Relaxed surfaces of W3Ti22Sc7TaN33 (Cm)

Miller indices refer to the conventional cell with roughly a = 15.8 Å, b = 9.1 Å, c = 9.1 Å, beta = 93.5°. A slab's termination, or an adsorbate's site, needn't be the most stable one. Unless it was free, the lattice is the bulk crystal's, which may come from another functional.

A (001) slab (66 N, 14 Sc, 2 Ta, 44 Ti and 6 W atoms), relaxed in r2SCAN with the first 69 atoms held:
132
Lattice="9.0882 0 0 4.5441 7.9272 0 0 0 33.0851" pbc="T T F"
N 4.544 4.298 11.958
N 7.603 4.311 12.03
N 10.574 4.311 12.03
Sc 6.069 5.842 12.427
Sc 12.107 5.842 12.427
Ti 9.088 5.831 12.476
N 7.571 7.317 12.828
N 10.606 7.317 12.828
N 4.544 7.368 12.79
Ti 1.502 0.857 13.238
Ti 7.586 0.857 13.238
Ta 4.544 0.809 13.254
N 9.088 2.286 13.649
N 2.987 2.28 13.67
N 6.101 2.28 13.67
Sc 4.544 3.748 14.07
Ti 7.625 3.756 14.058
Ti 10.552 3.756 14.058
N 9.088 5.227 14.488
N 6.09 5.267 14.495
N 12.086 5.267 14.495
Ti 7.629 6.686 14.898
Ti 10.548 6.686 14.898
Ti 4.544 6.771 15
N 1.509 0.235 15.298
N 4.544 0.245 15.323
N 7.579 0.235 15.298
Ti 9.088 1.776 15.636
Ti 2.99 1.648 15.771
Ti 6.098 1.648 15.771
N 7.594 3.136 16.133
N 10.583 3.136 16.133
N 4.544 3.066 16.169
Sc 3.012 4.611 16.543
Sc 6.076 4.611 16.543
Ti 9.088 4.578 16.482
N 7.574 6.176 16.938
N 10.603 6.176 16.938
N 4.544 6.043 16.991
Ti 9.088 7.614 17.333
W 5.898 7.609 17.413
W 12.278 7.609 17.413
N 9.088 1.293 17.69
N 3.006 1.084 17.799
N 6.082 1.084 17.799
Ti 1.57 2.591 18.233
Ti 7.518 2.591 18.233
Ti 4.544 2.539 18.255
N 9.088 3.982 18.593
N 3.031 3.979 18.652
N 6.057 3.979 18.652
Ti 4.544 5.382 19.033
Sc 7.59 5.511 19.032
Sc 10.587 5.511 19.032
N 6.043 6.956 19.425
N 12.134 6.956 19.425
N 9.088 7.037 19.468
W 9.088 0.493 19.677
Ti 3.035 0.553 19.834
Ti 6.053 0.553 19.834
N 1.509 1.957 20.266
N 4.544 1.969 20.281
N 7.579 1.957 20.266
Ti 3.024 3.394 20.678
Ti 6.064 3.394 20.678
Ti 9.088 3.376 20.723
N 4.544 4.843 21.051
N 7.603 4.857 21.123
N 10.574 4.857 21.123
Sc 6.024 4.52 7.446
N 4.57 5.81 7.908
N 7.475 5.845 7.887
N 10.652 5.963 7.926
Ti 9.088 7.027 8.412
N 9.07 0.721 8.473
W 12.122 7.045 8.477
N 3.083 0.637 8.646
W 6.067 7.231 8.563
N 6.075 0.614 8.688
Ti 7.647 1.945 9.241
Ti 1.516 1.931 9.29
Ti 4.515 1.906 9.259
N 6.045 3.466 9.356
N 3.061 3.375 9.559
N 9.093 3.355 9.572
Sc 10.605 4.841 9.789
Ti 4.49 4.827 9.891
Sc 7.623 4.881 9.906
N 12.125 6.373 10.34
N 9.091 6.47 10.324
N 6.036 6.416 10.364
W 13.594 7.921 10.662
Ti 7.568 7.899 10.777
Ti 10.649 7.911 10.78
N 1.519 1.426 11.205
N 4.546 1.418 11.188
N 7.567 1.453 11.183
Ti 6.055 2.895 11.547
Ti 3.04 2.893 11.636
Ti 9.082 2.866 11.674
Sc 6.075 6.365 21.47
Sc 12.089 6.358 21.544
Ti 9.102 6.324 21.626
N 4.539 7.892 21.882
N 7.589 7.85 21.924
N 10.599 7.834 21.961
Ti 1.504 1.402 22.284
Ta 4.571 1.366 22.312
Ti 7.549 1.405 22.306
N 3.004 2.836 22.745
N 9.078 2.831 22.709
N 6.081 2.855 22.782
Ti 10.559 4.3 23.144
Ti 7.563 4.331 23.175
Sc 4.589 4.376 23.231
N 6.094 5.898 23.594
N 9.073 5.771 23.664
N 12.103 5.798 23.744
Ti 7.521 7.319 23.874
Ti 4.601 7.377 23.852
Ti 10.608 7.38 24.022
N 1.518 0.74 24.401
N 4.553 0.79 24.427
N 7.57 0.787 24.394
Ti 3.017 2.185 24.627
Ti 9.097 2.177 24.582
Ti 6.087 2.342 24.72
N 4.437 3.502 25.233
N 7.652 3.566 25.19
N 10.579 3.594 25.244
Ti 9.072 4.822 25.41
Sc 3.037 4.908 25.688

A (001) slab (66 N, 14 Sc, 2 Ta, 44 Ti and 6 W atoms), relaxed in r2SCAN with the first 72 atoms held:
132
Lattice="9.0882 0 0 4.5441 7.9272 0 0 0 33.4125" pbc="T T F"
N 4.544 2.52 11.989
N 1.494 2.59 11.953
N 7.594 2.59 11.953
Ti 9.088 4.032 12.302
Sc 3.012 4.065 12.362
Sc 6.076 4.065 12.362
N 4.544 5.497 12.81
N 7.574 5.63 12.757
N 10.603 5.63 12.757
W 5.898 7.063 13.233
Ti 9.088 7.068 13.153
W 12.278 7.063 13.233
N 9.088 0.747 13.509
N 3.006 0.538 13.619
N 6.082 0.538 13.619
Ti 1.57 2.046 14.052
Ti 4.544 1.993 14.074
Ti 7.518 2.046 14.052
N 9.088 3.437 14.412
N 3.031 3.433 14.471
N 6.057 3.433 14.471
Ti 4.544 4.836 14.853
Sc 7.59 4.965 14.852
Sc 10.587 4.965 14.852
N 6.043 6.41 15.244
N 12.134 6.41 15.244
N 9.088 6.491 15.288
W 4.544 7.875 15.496
Ti 3.035 0.007 15.654
Ti 6.053 0.007 15.654
N 1.509 1.411 16.085
N 4.544 1.423 16.1
N 7.579 1.411 16.085
Ti 3.024 2.849 16.498
Ti 6.064 2.849 16.498
Ti 9.088 2.83 16.543
N 4.544 4.298 16.87
N 7.603 4.311 16.942
N 10.574 4.311 16.942
Sc 6.069 5.842 17.339
Sc 12.107 5.842 17.339
Ti 9.088 5.831 17.388
N 7.571 7.317 17.74
N 10.606 7.317 17.74
N 4.544 7.368 17.701
Ta 4.544 0.809 18.166
Ti 1.502 0.857 18.15
Ti 7.586 0.857 18.15
N 2.987 2.28 18.582
N 6.101 2.28 18.582
N 9.088 2.286 18.561
Sc 4.544 3.748 18.982
Ti 7.625 3.756 18.969
Ti 10.552 3.756 18.969
N 9.088 5.227 19.4
N 6.09 5.267 19.407
N 12.086 5.267 19.407
Ti 7.629 6.686 19.81
Ti 10.548 6.686 19.81
Ti 4.544 6.771 19.912
N 1.509 0.235 20.21
N 4.544 0.245 20.235
N 7.579 0.235 20.21
Ti 9.088 1.776 20.548
Ti 2.99 1.648 20.683
Ti 6.098 1.648 20.683
N 7.594 3.136 21.045
N 10.583 3.136 21.045
N 4.544 3.066 21.081
Ti 9.088 4.578 21.394
Sc 3.012 4.611 21.454
Sc 6.076 4.611 21.454
Ti 9.088 2.706 7.587
N 7.707 3.907 7.866
N 10.47 3.907 7.866
Sc 6.162 5.355 8.208
Sc 12.015 5.355 8.208
Ti 9.088 5.348 8.506
N 4.544 6.77 8.642
N 7.569 6.811 8.636
N 10.607 6.811 8.636
Ti 1.508 0.214 9.185
Ti 7.581 0.214 9.185
Ta 4.544 0.225 9.265
N 9.088 1.762 9.373
N 3.005 1.687 9.498
N 6.083 1.687 9.498
Sc 4.544 3.139 9.878
Ti 7.535 3.14 9.851
Ti 10.641 3.14 9.851
N 3.006 4.71 10.255
N 6.082 4.71 10.255
N 9.088 4.663 10.343
Ti 4.544 6.179 10.747
Ti 7.59 6.128 10.754
Ti 10.586 6.128 10.754
N 6.041 7.609 11.12
N 12.135 7.609 11.12
N 9.088 7.627 11.179
Ti 9.088 1.263 11.403
Ti 2.962 1.119 11.624
Ti 6.126 1.119 11.624
N 7.568 6.159 21.873
N 10.608 6.159 21.873
N 4.544 6.017 21.962
Ti 9.088 7.564 22.179
W 5.883 7.578 22.267
W 12.294 7.578 22.267
N 9.088 1.276 22.6
N 2.999 1.065 22.677
N 6.089 1.065 22.677
Ti 4.544 2.518 23.135
Ti 7.628 2.643 23.197
Ti 10.549 2.643 23.197
N 9.088 4.04 23.461
N 3.028 3.965 23.64
N 6.06 3.965 23.64
Sc 7.578 5.575 23.914
Sc 10.598 5.575 23.914
Ti 4.544 5.398 24.318
N 9.088 6.992 24.337
N 6.003 6.978 24.398
N 12.173 6.978 24.398
Ti 3.045 0.492 24.541
Ti 6.043 0.492 24.541
W 9.088 0.603 24.522
N 1.551 1.853 25.135
N 7.538 1.853 25.135
N 4.544 1.739 25.206
Ti 3.159 3.086 25.436
Ti 5.929 3.086 25.436
N 4.544 4.452 25.95

A (31-1) slab (99 N, 21 Sc, 3 Ta, 66 Ti and 9 W atoms), relaxed in r2SCAN with the first 96 atoms held:
198
Lattice="12.5622 0 0 -2.973 12.5191 0 0 0 29.4495" pbc="T T F"
Ti 8.13 5.575 11.68
N 6.646 11.852 11.704
W -1.258 11.585 11.762
N 0.353 5.214 11.86
Sc 5.144 4.861 11.973
N 3.664 11.149 12.021
N 9.959 4.494 12.072
Ti 8.458 10.726 12.103
Ti 2.136 4.201 12.246
N 7.036 3.812 12.311
Sc 5.526 10.123 12.339
N 0.636 10.455 12.269
Ti -0.709 3.447 12.438
N -2.238 9.765 12.466
Ti 8.822 2.771 12.696
N 4.021 3.124 12.668
N 7.417 9.054 12.699
Ti 2.587 9.339 12.706
N 1.096 2.439 12.834
N 4.455 8.368 12.95
Ti -0.415 8.727 12.88
Ti 5.929 2.08 13.011
N 10.7 1.759 13.074
Ti 9.23 8.043 13.074
N 1.439 7.693 13.233
Ti 2.892 1.431 13.264
Ti 6.322 7.357 13.268
N 7.739 1.075 13.362
Ti 0.005 0.756 13.542
N -1.476 7.022 13.499
N 4.761 0.381 13.631
Ti 9.565 0.088 13.669
N 8.098 6.337 13.672
W 3.351 6.748 13.737
N -1.146 12.215 13.849
Ti 0.415 5.97 13.862
N 5.139 5.635 13.982
Ti 3.679 11.915 14.011
Sc 9.95 5.267 14.106
N 8.469 11.546 14.067
N 2.209 4.936 14.244
Ti 0.672 11.166 14.257
N -0.692 4.228 14.431
Sc 6.979 4.557 14.383
N 5.434 10.833 14.421
Ti -2.195 10.477 14.463
Ti 3.984 3.882 14.648
N 2.53 10.144 14.617
N 8.806 3.498 14.77
Sc 7.347 9.806 14.765
Ti 1.127 3.168 14.873
N -0.414 9.457 14.864
N 5.859 2.845 15.022
W 4.331 8.947 14.978
Sc 10.678 2.494 15.1
N 9.249 8.778 15.114
Ti 7.708 1.766 15.349
N 2.929 2.15 15.255
Ti 1.324 8.449 15.278
N 6.223 8.068 15.356
N 0.021 1.456 15.477
Ti -1.512 7.773 15.52
Ta 4.784 1.117 15.62
N 3.094 7.399 15.741
Ti 1.829 0.434 15.846
N 9.503 0.773 15.81
Sc 8.082 7.032 15.781
W 5.002 6.444 15.927
N 0.344 6.711 15.869
N 6.613 0.073 16.026
Sc 8.431 12.239 16.139
N 9.925 6.008 16.187
N 0.685 11.872 16.237
Ti 2.157 5.585 16.268
N 6.896 5.314 16.434
Ti 5.424 11.58 16.412
Sc -0.775 4.982 16.505
N -2.239 11.19 16.476
N 4.023 4.624 16.631
Ti 2.578 10.825 16.603
N 7.308 10.502 16.834
N 1.115 3.913 16.864
Ti 8.847 4.198 16.871
Ti -0.453 10.15 16.861
Ti 5.846 3.586 17.046
N 4.383 9.817 16.999
N 10.716 3.227 17.115
Ti 2.929 2.902 17.239
N 1.425 9.137 17.239
Ti 9.216 9.458 17.176
Ti 0.02 2.216 17.433
N 7.699 2.553 17.399
Ti 6.179 8.809 17.429
N -1.535 8.453 17.527
N 4.784 1.881 17.664
Ti 3.292 8.134 17.707
Sc 11.106 4.498 7.533
N 0.276 3.629 7.959
Ti 5.39 3.101 8.141
Sc 2.088 2.67 8.237
N 10.097 2.873 8.159
N 7.021 2.193 8.357
N 4.145 1.696 8.532
N 1.129 0.876 8.666
Ti 11.814 1.89 8.682
Ti 8.871 1.398 8.841
N 7.534 7.319 8.783
N 10.717 0.247 9.075
Ti 5.979 0.608 9.16
Ti 9.181 6.436 9.251
N 4.809 12.158 9.339
Ti -0.065 12.484 9.337
N 11.083 5.462 9.376
Ti 6.536 5.807 9.444
N 1.814 11.495 9.51
N 8.172 4.809 9.704
N -1.138 10.718 9.66
W 9.665 11.857 9.664
N 5.313 4.107 9.758
Ti 6.668 11.198 9.832
Ti 0.235 4.354 9.898
Sc 3.691 10.407 9.957
Ti 9.881 3.77 10.088
N 8.492 10.117 10.058
N 2.07 3.38 10.233
N 5.601 9.395 10.241
Sc 0.693 9.714 10.211
Ti 7.15 3.101 10.334
Ti 7.371 8.409 10.433
N 11.79 2.721 10.493
Sc 4.014 2.504 10.604
N 2.516 8.625 10.613
Ti 10.347 9.175 10.576
N 8.859 2.039 10.73
W 1.068 1.571 10.805
N -0.408 7.999 10.88
N 5.952 1.371 10.969
Sc 4.372 7.645 10.954
Ti 10.612 1.07 11.147
N 9.262 7.327 11.056
N 2.96 0.707 11.208
Ta -1.417 6.247 11.347
N 6.317 6.616 11.26
Ti 7.746 0.361 11.417
Ti 1.475 7.006 11.37
N 12.366 0.002 11.566
N 3.225 5.952 11.705
Sc 1.805 12.159 11.66
N 1.801 1.17 17.803
N 8.059 7.775 17.8
W 9.508 1.509 17.863
Ti 0.354 7.428 17.854
N 5.119 7.107 17.979
Sc 3.641 0.081 18.231
N 11.396 0.446 18.182
Ti 9.946 6.715 18.164
Ti 6.666 0.858 18.26
N 2.151 6.424 18.256
Ti 6.913 6.054 18.357
Ti 3.981 5.476 18.516
N 5.491 12.256 18.461
N -0.812 5.717 18.593
N 2.616 11.596 18.627
Sc -2.256 11.896 18.582
N 8.718 5.096 18.763
Ti 7.313 11.143 18.755
Ti 4.405 10.559 18.886
N -0.451 10.853 18.93
N 5.858 4.396 18.952
Sc 1.021 4.536 19.022
W 10.502 3.966 19.085
N 9.162 10.169 19.215
N 2.995 3.724 19.286
Sc 1.43 9.893 19.266
Ti 7.869 3.291 19.433
Ti -1.564 9.075 19.402
Ti 4.817 2.849 19.541
N -0.197 2.853 19.485
N 6.251 9.557 19.467
Ta 8.097 8.435 19.685
N 3.355 8.92 19.67
W 11.16 1.477 19.838
Ti 5.143 7.811 19.872
N 0.221 8.131 19.908
N 9.445 2.279 19.983
N 6.504 1.756 20.073
Sc 2.173 7.183 20.295
N 9.937 7.445 20.261
Ti -0.7 6.428 20.429
N 6.965 6.853 20.46
Ti 8.665 5.749 20.626
N 4.04 6.169 20.639
Ti 5.842 5.181 20.797
N 1.091 5.498 20.94
Ti 3.073 4.538 21.052
N 7.571 4.178 21.362
N 4.725 3.519 21.57
Ti 6.447 2.698 21.711

A (110) slab (66 N, 14 Sc, 2 Ta, 44 Ti and 6 W atoms), relaxed in r2SCAN with the first 60 atoms held:
132
Lattice="9.1089 0 0 -0.4751 9.1249 0 0 0 30.5605" pbc="T T F"
N 6.092 5.962 11.763
Sc 1.026 0.092 11.86
N 4.568 3.35 12.003
N 3.074 0.773 12.236
W 8.17 6.474 12.235
Ti 6.521 3.895 12.316
N 1.03 7.216 12.495
Ti 5.064 1.37 12.553
N 8.542 4.419 12.617
Sc 3.086 7.83 12.817
N 7.099 1.999 12.95
W 1.369 5.215 13.074
N 5.117 8.446 13.146
Ti 0.053 2.542 13.349
N 3.54 5.768 13.391
Sc 7.121 9.113 13.545
N 2.045 3.227 13.672
Ti 5.711 6.4 13.754
N 0.554 0.635 13.939
Ti 4.073 3.818 14.004
N 7.654 7.134 14.176
Ti 2.543 1.25 14.284
N 6.092 4.459 14.38
N 4.589 1.868 14.597
W 8.17 5.125 14.584
Ti 0.544 7.812 14.565
N 2.526 8.383 14.893
Ti 6.648 2.524 14.976
N 1.03 5.724 15.094
Sc 4.601 8.969 15.229
N 8.639 3.109 15.331
Sc 3.086 6.311 15.462
N 7.131 0.543 15.631
Ti 1.53 3.661 15.681
N 5.117 6.906 15.828
Ti 0.072 1.107 15.955
N 3.575 4.307 16.042
Sc 7.121 7.587 16.203
N 2.06 1.706 16.299
Ti 5.604 4.932 16.468
N 0.079 8.253 16.563
Ta 4.085 2.345 16.666
N 7.609 5.507 16.735
Ti 2.068 8.861 16.921
N 6.117 2.941 17.008
Sc 0.551 6.183 17.142
N 4.589 0.318 17.297
Ti 8.09 3.528 17.345
N 2.599 6.852 17.541
Ti 6.648 0.976 17.672
N 1.078 4.139 17.696
Ti 4.589 7.427 17.896
N 8.639 1.577 17.998
Ti 3.135 4.819 18.087
N 6.624 8.087 18.24
Ti 1.53 2.157 18.299
N 5.107 5.446 18.447
Ti -0.422 8.705 18.508
N 3.575 2.796 18.675
Ti 7.059 6.112 18.829
Sc 3.748 1.61 7.574
N -0.194 7.538 7.669
N 7.33 5.015 7.892
N 5.598 2.155 8.028
Ti 1.578 8.031 8.03
N 3.631 8.79 8.149
Sc 7.519 2.983 8.233
Ti -0.047 5.643 8.236
N 2.139 6.194 8.432
N 0.574 3.691 8.724
Ti 6.052 0.333 8.755
N 8.05 0.934 8.942
Ta 4.1 6.888 8.946
N 6.12 7.487 9.137
Sc 0.99 1.637 9.196
Ti 2.525 4.324 9.184
Ti 8.047 8.133 9.316
N 4.565 4.865 9.388
N 3.089 2.256 9.529
Ti 6.583 5.469 9.584
N 1.1 8.679 9.813
Ti 5.064 2.91 9.941
N 8.623 6.087 10.119
Ti 3.599 0.282 10.234
N 7.094 3.468 10.299
Ti 1.548 6.664 10.513
N 5.575 0.854 10.597
Ti -0.009 4.026 10.683
N 3.586 7.323 10.808
Ti 7.551 1.493 10.939
N 2.034 4.707 11.065
Ti 5.624 7.955 11.208
N 0.515 2.121 11.262
Ti 4.108 5.297 11.472
N 7.613 8.505 11.471
Ti 2.604 2.741 11.623
N 2.064 0.205 18.912
Ti 5.629 3.462 19.04
Ti 4.048 0.794 19.225
N 0.017 6.724 19.185
N 7.583 4.047 19.404
Ti 2.059 7.369 19.535
N 6.024 1.434 19.608
Sc 0.526 4.657 19.692
N 4.099 7.923 19.857
W 8.053 2.032 20.082
N 2.597 5.336 20.089
Ti 6.139 8.575 20.176
N 1.024 2.582 20.384
Ti 4.612 5.896 20.403
N 8.24 9.106 20.533
Sc 3.088 3.225 20.74
N 6.613 6.591 20.835
W 1.732 0.494 20.999
N 5.077 3.922 21.169
Ti -0.364 7.087 21.174
N 3.635 1.223 21.336
Ti 5.646 1.824 21.514
Sc 7.167 4.528 21.54
N 1.556 7.724 21.665
Ti 3.549 8.385 21.719
N 0.103 5.185 21.78
Ti 2.06 5.82 21.944
N 7.544 2.586 22.218
W 8.156 0.662 22.281
Ti 0.621 3.13 22.277
N 5.596 9.089 22.276
N 4.084 6.456 22.502
Ti 5.941 7.218 22.565
N 2.432 3.962 22.702
N 0.818 1.189 22.783
Sc 4.351 4.508 23.115

A (310) slab (99 N, 21 Sc, 3 Ta, 66 Ti and 9 W atoms), relaxed in r2SCAN with the first 96 atoms held:
198
Lattice="9.1089 0 0 -0.4751 15.7624 0 0 0 30.0043" pbc="T T F"
N 6.117 4.322 11.692
Sc 7.121 11.399 11.779
N 8.639 2.646 11.868
N 2.045 0.988 11.994
Sc 3.086 8.014 12.038
Ti 0.544 9.762 12.012
N 4.093 15.082 12.125
Ti 5.604 6.317 12.221
Ti 8.09 4.663 12.278
N 6.624 13.438 12.27
Ti 1.53 2.999 12.418
N 0.079 11.762 12.444
Ti 4.073 1.322 12.583
N 2.526 10.093 12.582
N 7.609 6.681 12.739
N 5.117 8.347 12.653
Ti 6.046 15.397 12.668
N 1.078 5.016 12.887
Ti 8.687 13.709 12.887
N 3.575 3.363 13.063
Ti 2.068 12.123 13.05
N 6.092 1.702 13.223
Sc 4.601 10.432 13.166
N 8.067 15.701 13.191
Sc 7.121 8.749 13.318
Sc 0.551 7.064 13.43
N 1.57 14.141 13.509
Ti 3.135 5.41 13.566
N 4.114 12.502 13.63
Ti 5.604 3.792 13.686
W 8.17 1.909 13.888
N 6.656 10.837 13.864
W 1.369 0.399 13.985
N 0.079 9.145 13.963
N 2.599 7.443 14.109
Ti 3.598 14.487 14.091
N 5.107 5.773 14.191
N 7.609 4.061 14.26
Ti 6.173 12.88 14.287
Ti 8.706 11.163 14.426
N 3.54 0.719 14.536
N 1.03 2.421 14.484
Ti 2.068 9.493 14.577
Ti 4.589 7.763 14.705
N 5.617 14.854 14.738
Sc 0.551 4.472 14.934
Ti 7.059 6.159 14.855
N 8.164 13.209 14.887
N 1.585 11.51 15.024
Sc 3.086 2.792 15.07
Ti 5.711 1.085 15.167
N 4.114 9.809 15.193
W 7.695 15.329 15.248
N 6.624 8.163 15.332
N 0.021 6.52 15.479
Ti 1.055 13.512 15.465
N 2.599 4.873 15.601
N 5.117 3.161 15.663
Ta 3.61 11.88 15.661
Ti 6.173 10.191 15.847
N 7.654 1.51 15.898
Ti 8.687 8.564 15.873
N 0.555 15.592 15.989
Ti 2.111 6.888 16.113
N 3.1 13.891 16.102
Ti 4.589 5.232 16.174
Sc 7.121 3.539 16.342
N 5.642 12.225 16.254
N 8.164 10.549 16.431
Sc 3.086 0.154 16.601
Ti 0.544 1.902 16.575
N 1.57 8.89 16.556
N 4.093 7.222 16.687
N 6.624 5.578 16.832
Ti 7.615 12.565 16.841
Ti 5.129 14.219 16.783
N 0.079 3.902 17.006
Ti 1.055 10.901 16.981
N 2.526 2.233 17.144
Ti 3.598 9.225 17.146
N 5.117 0.487 17.215
Ti 6.046 7.537 17.231
N 7.134 14.584 17.301
Ti 8.687 5.849 17.449
N 0.603 12.918 17.449
Ti 2.068 4.263 17.612
N 3.1 11.266 17.625
Sc 4.601 2.572 17.728
N 8.067 7.841 17.754
N 5.617 9.604 17.785
Sc 7.121 0.889 17.88
Sc 0.076 14.966 17.992
N 1.57 6.281 18.071
Ti 2.66 13.312 18.128
N 4.114 4.642 18.193
Ti 5.129 11.695 18.249
Ti 1.176 2.186 7.704
N 0.652 3.988 7.938
N 2.992 2.368 8.048
Ti 0.22 5.942 8.52
Sc 5.079 2.703 8.6
N 8.617 7.862 8.567
Ti 2.561 4.304 8.731
N 2.113 6.288 8.919
N 4.606 4.637 9.05
N 0.636 1.407 9.344
N 7.065 3.043 9.3
Ti 5.755 11.717 9.303
Ti 3.284 13.525 9.288
W 8.221 9.644 9.421
W 1.429 8.147 9.577
N 5.192 13.682 9.597
N 2.737 15.326 9.567
Ti 4.069 6.558 9.717
N 7.599 11.947 9.706
Ti 8.904 3.29 9.778
N 0.991 10.238 9.838
Ti 6.526 4.96 9.865
Ti 2.644 1.421 9.958
N 3.568 8.554 9.974
N 6.036 6.949 10.158
N 8.63 5.315 10.296
Sc 0.498 12.329 10.342
Ti 4.662 15.623 10.308
Sc 3.023 10.596 10.397
Ti 7.084 14.029 10.421
N 4.619 1.919 10.548
N 2.064 3.647 10.515
Ti 5.585 8.857 10.633
N 7.137 0.256 10.73
W 8.06 7.364 10.654
N 0.01 14.382 10.903
Ti 1.534 5.653 10.967
N 5.111 11.036 11.02
N 2.589 12.754 10.976
Ti 0.04 0.651 11.082
Ta 4.107 3.955 11.13
Ti 6.639 2.201 11.24
N 7.612 9.341 11.306
N 0.987 7.693 11.453
Ti 2.009 14.756 11.539
N 3.569 5.987 11.572
Ti 4.589 13.075 11.665
N 6.65 2.963 18.417
N 0.07 1.286 18.512
W 7.711 9.823 18.537
Ti 3.597 6.627 18.587
W 0.895 8.324 18.63
Ti 6.153 4.979 18.725
N 4.672 13.673 18.725
N 2.112 15.352 18.652
Ti 8.666 3.293 18.943
N 7.139 11.948 18.917
Ti 2.057 1.64 19.098
N 0.558 10.329 19.072
N 3.039 8.615 19.177
Ti 4.131 15.632 19.201
N 5.654 7 19.262
N 8.156 5.349 19.415
Sc 0.127 12.39 19.474
Ti 6.703 14.065 19.496
N 1.599 3.627 19.582
Sc 2.6 10.743 19.6
Ti 5.154 9.054 19.733
N 4.094 1.939 19.778
W 7.746 7.502 19.849
N 6.638 0.268 19.953
Ti 1.129 5.617 20.004
N -0.416 14.445 20.038
N 2.112 12.785 20.149
N 4.621 11.076 20.236
Ti 8.775 0.735 20.37
Ta 3.661 4.029 20.357
N 7.147 9.406 20.544
Ti 4.097 13.124 20.534
Ti 1.63 14.8 20.486
Ti 6.173 2.281 20.574
N 3.168 6.013 20.631
N 0.589 7.663 20.628
N 5.657 4.333 20.814
Sc 6.503 11.468 20.889
N 8.163 2.668 20.962
Ti 5.206 6.361 21.049
N 1.55 0.977 21.107
Sc 2.712 7.927 21.134
Ti 7.65 4.652 21.185
N 3.532 15.046 21.206
N 5.974 13.471 21.319
Ti 1.068 3.106 21.424
Ti 3.562 1.4 21.599
N 4.694 8.215 21.705
Ti 5.351 15.379 21.666
N 7.152 6.682 21.83
N 0.431 4.954 21.934
N 2.976 3.206 22.004
N 5.475 1.437 22.178
Sc 6.522 8.59 22.351
Sc 0.001 6.825 22.451
